Relaxed structures: SrVAlS4

In SrVAlS4, a fraction x of the V atoms was replaced by In. Every composition used one cell of 14 atoms with 2 of these sites, and the atoms and the lattice relaxed.

SrVAlS4 (P4/nbm), spin-polarized, relaxed in HISS (our DFT code):
{"group": "P4/nbm", "origin": 2, "cell": {"a": 7.455, "c": 6.065}, "sites": [["Al", "2c", 0.25, 0.75, 0], ["S", "8m", 0.0878, 0.5878, 0.239], ["Sr", "2a", 0.25, 0.25, 0], ["V", "2d", 0.25, 0.75, 0.5]]}

SrVAlS4 (P4/nbm), spin-polarized, relaxed in vdW-DF (SIESTA):
{"group": "P4/nbm", "origin": 2, "cell": {"a": 7.607, "c": 6.147}, "sites": [["Al", "2c", 0.25, 0.75, 0], ["S", "8m", 0.0871, 0.5871, 0.2423], ["Sr", "2a", 0.25, 0.25, 0], ["V", "2d", 0.25, 0.75, 0.5]]}

Sr2VInAl2S8 (P-42m), spin-polarized, relaxed in PBEsol (our DFT code):
{"group": "P-42m", "cell": {"a": 7.378, "c": 6.126}, "sites": [["Al", "1a", 0, 0, 0], ["Al", "1d", 0.5, 0.5, 0], ["In", "1c", 0, 0, 0.5], ["S", "4n", 0.1722, 0.1722, 0.2251], ["S", "4n", 0.3366, 0.3366, 0.7557], ["Sr", "2e", 0, 0.5, 0], ["V", "1b", 0.5, 0.5, 0.5]]}

Sr2VInAl2S8 (P-42m), spin-polarized, relaxed in r2SCAN (our DFT code):
{"group": "P-42m", "cell": {"a": 7.503, "c": 6.185}, "sites": [["Al", "1a", 0, 0, 0], ["Al", "1d", 0.5, 0.5, 0], ["In", "1c", 0, 0, 0.5], ["S", "4n", 0.1682, 0.1682, 0.2246], ["S", "4n", 0.3392, 0.3392, 0.7591], ["Sr", "2e", 0, 0.5, 0], ["V", "1b", 0.5, 0.5, 0.5]]}

Sr2VInAl2S8 (P-42m), spin-polarized, relaxed in HISS (our DFT code):
{"group": "P-42m", "cell": {"a": 7.478, "c": 6.176}, "sites": [["Al", "1a", 0, 0, 0], ["Al", "1d", 0.5, 0.5, 0], ["In", "1c", 0, 0, 0.5], ["S", "4n", 0.1668, 0.1668, 0.2253], ["S", "4n", 0.3394, 0.3394, 0.7612], ["Sr", "2e", 0, 0.5, 0], ["V", "1b", 0.5, 0.5, 0.5]]}

Sr2VInAl2S8 (P-42m), spin-polarized, relaxed in vdW-DF (SIESTA):
{"group": "P-42m", "cell": {"a": 7.642, "c": 6.314}, "sites": [["Al", "1a", 0, 0, 0], ["Al", "1d", 0.5, 0.5, 0], ["In", "1c", 0, 0, 0.5], ["S", "4n", 0.1693, 0.1693, 0.2227], ["S", "4n", 0.3394, 0.3394, 0.7576], ["Sr", "2e", 0, 0.5, 0], ["V", "1b", 0.5, 0.5, 0.5]]}

SrInAlS4 (P4/nbm), relaxed in HISS (our DFT code):
{"group": "P4/nbm", "origin": 2, "cell": {"a": 7.497, "c": 6.288}, "sites": [["Al", "2c", 0.25, 0.75, 0], ["In", "2d", 0.25, 0.75, 0.5], ["S", "8m", 0.0848, 0.5848, 0.2256], ["Sr", "2a", 0.25, 0.25, 0]]}

SrInAlS4 (P4/nbm), relaxed in vdW-DF (SIESTA):
{"group": "P4/nbm", "origin": 2, "cell": {"a": 7.666, "c": 6.491}, "sites": [["Al", "2c", 0.25, 0.75, 0], ["In", "2d", 0.25, 0.75, 0.5], ["S", "8m", 0.0829, 0.5829, 0.2228], ["Sr", "2a", 0.25, 0.25, 0]]}
